Relaxed structures: P63/mmc Sm(0001) on P63/mmc MoSe2(0001)

7 cells of Sm(0001) on 9 of MoSe2(0001), with [41-50] along [11-20]; the film is strained by +3.4% and +3.4% in the plane and −2.0% along its normal. The learned potential PET-MAD placed the film on the substrate, for up to three pairs of terminations. DFT then relaxed up to 6 Å on each side of the interface, with the rest of the substrate held and the rest of the film rigid, and the same atoms of each slab alone.

The interface (Mo36Se72Sm28), relaxed in r2SCAN+rVV10:
136
Lattice="9.9299 0 0 -4.9649 8.5995 0 0 0 48" pbc="T T F"
Se 1.66 0.955 7.125
Se 4.97 0.955 7.125
Se 8.28 0.955 7.125
Se 0.005 3.822 7.125
Se 3.315 3.822 7.125
Se 6.625 3.822 7.125
Se -1.65 6.688 7.125
Se 1.66 6.688 7.125
Se 4.97 6.688 7.125
Mo 0.003 1.91 8.78
Mo 3.313 1.91 8.78
Mo 6.623 1.91 8.78
Mo -1.652 4.777 8.78
Mo 1.658 4.777 8.78
Mo 4.968 4.777 8.78
Mo -3.307 7.643 8.78
Mo 0.003 7.643 8.78
Mo 3.313 7.643 8.78
Se 1.657 0.954 10.429
Se 4.967 0.954 10.429
Se 8.277 0.954 10.429
Se 0.002 3.82 10.429
Se 3.312 3.82 10.429
Se 6.622 3.82 10.429
Se -1.653 6.687 10.429
Se 1.657 6.687 10.429
Se 4.967 6.687 10.429
Se 0 1.911 13.714
Se 3.31 1.911 13.714
Se 6.62 1.911 13.714
Se -1.655 4.777 13.714
Se 1.655 4.777 13.714
Se 4.965 4.777 13.714
Se -3.31 7.644 13.714
Se 0 7.644 13.714
Se 3.31 7.644 13.714
Mo 1.655 0.956 15.373
Mo 4.965 0.956 15.373
Mo 8.275 0.956 15.373
Mo 0 3.822 15.373
Mo 3.31 3.822 15.373
Mo 6.62 3.822 15.373
Mo -1.655 6.689 15.373
Mo 1.655 6.689 15.373
Mo 4.965 6.689 15.373
Se 0 1.911 17.032
Se 3.31 1.911 17.032
Se 6.62 1.911 17.032
Se -1.655 4.777 17.032
Se 1.655 4.777 17.032
Se 4.965 4.777 17.032
Se -3.31 7.644 17.032
Se 0 7.644 17.032
Se 3.31 7.644 17.032
Se 1.655 0.956 20.277
Se 4.965 0.956 20.277
Se 8.275 0.956 20.277
Se 0 3.822 20.277
Se 3.31 3.822 20.277
Se 6.62 3.822 20.277
Se -1.655 6.689 20.277
Se 1.655 6.689 20.277
Se 4.965 6.689 20.277
Mo 0 1.911 21.936
Mo 3.31 1.911 21.936
Mo 6.62 1.911 21.936
Mo -1.655 4.777 21.936
Mo 1.655 4.777 21.936
Mo 4.965 4.777 21.936
Mo -3.31 7.644 21.936
Mo 0 7.644 21.936
Mo 3.31 7.644 21.936
Se 1.655 0.956 23.595
Se 4.965 0.956 23.595
Se 8.275 0.956 23.595
Se 0 3.822 23.595
Se 3.31 3.822 23.595
Se 6.62 3.822 23.595
Se -1.655 6.689 23.595
Se 1.655 6.689 23.595
Se 4.965 6.689 23.595
Se 3.312 1.937 26.804
Se 6.677 1.907 26.82
Se 1.625 4.749 26.821
Se -1.66 4.768 26.804
Se 4.972 4.786 26.836
Se 3.337 7.644 26.806
Se -3.311 7.695 26.82
Se 0.006 7.651 26.773
Se 0.012 1.915 26.879
Mo 4.983 0.973 28.431
Mo -1.658 6.697 28.433
Mo 1.658 6.684 28.432
Mo 8.295 0.917 28.508
Mo 1.701 0.994 28.51
Mo -0.043 3.84 28.511
Mo 3.298 3.825 28.464
Mo 6.642 3.819 28.468
Mo 4.98 6.715 28.467
Se 0.006 7.657 30.07
Se 6.647 1.877 30.177
Se 3.413 1.96 30.179
Se -1.73 4.844 30.185
Se 1.618 4.791 30.177
Se 4.976 4.789 30.244
Se 3.305 7.553 30.175
Se -3.272 7.682 30.183
Se 0.011 1.915 30.299
Sm 8.357 0.452 32.62
Sm 2.07 1.252 32.626
Sm -0.446 3.994 32.615
Sm 5.485 2.731 32.714
Sm 2.968 5.351 32.711
Sm -3.431 6.23 32.723
Sm 0.048 7.616 32.951
Sm 1.479 3.525 35.45
Sm 7.797 2.365 35.456
Sm -4.286 8.411 35.457
Sm 4.235 1.101 35.568
Sm 4.977 4.764 35.556
Sm -1.403 5.947 35.575
Sm 2.187 7.245 35.589
Sm 8.496 0.258 38.433
Sm 2.113 1.486 38.433
Sm 5.659 2.715 38.433
Sm -0.725 3.943 38.433
Sm 2.822 5.172 38.433
Sm -3.562 6.4 38.433
Sm -0.015 7.629 38.433
Sm 6.372 0.66 41.165
Sm -0.011 1.889 41.165
Sm 3.535 3.117 41.165
Sm 7.082 4.346 41.165
Sm 0.698 5.574 41.165
Sm 4.244 6.803 41.165
Sm -2.139 8.031 41.165

The strained slab of P63/mmc Sm(0001) alone (Sm28), relaxed in r2SCAN+rVV10:
28
Lattice="9.9299 0 0 -4.9649 8.5995 0 0 0 21.6" pbc="T T F"
Sm 8.553 0.286 6.558
Sm 2.169 1.514 6.558
Sm 5.715 2.744 6.558
Sm -0.668 3.971 6.556
Sm 2.879 5.2 6.557
Sm -3.505 6.428 6.558
Sm 0.041 7.657 6.558
Sm 4.299 1.104 9.31
Sm 7.846 2.332 9.309
Sm 1.462 3.561 9.309
Sm 5.008 4.789 9.31
Sm -1.375 6.018 9.309
Sm 2.171 7.247 9.309
Sm -4.213 8.475 9.309
Sm 8.557 0.289 12.215
Sm 2.173 1.518 12.215
Sm 5.719 2.746 12.215
Sm -0.664 3.975 12.215
Sm 2.882 5.203 12.215
Sm -3.501 6.432 12.215
Sm 0.045 7.66 12.215
Sm 6.433 0.692 14.948
Sm 0.049 1.921 14.948
Sm 3.596 3.149 14.948
Sm 7.142 4.378 14.948
Sm 0.759 5.606 14.948
Sm 4.305 6.835 14.948
Sm -2.079 8.063 14.948
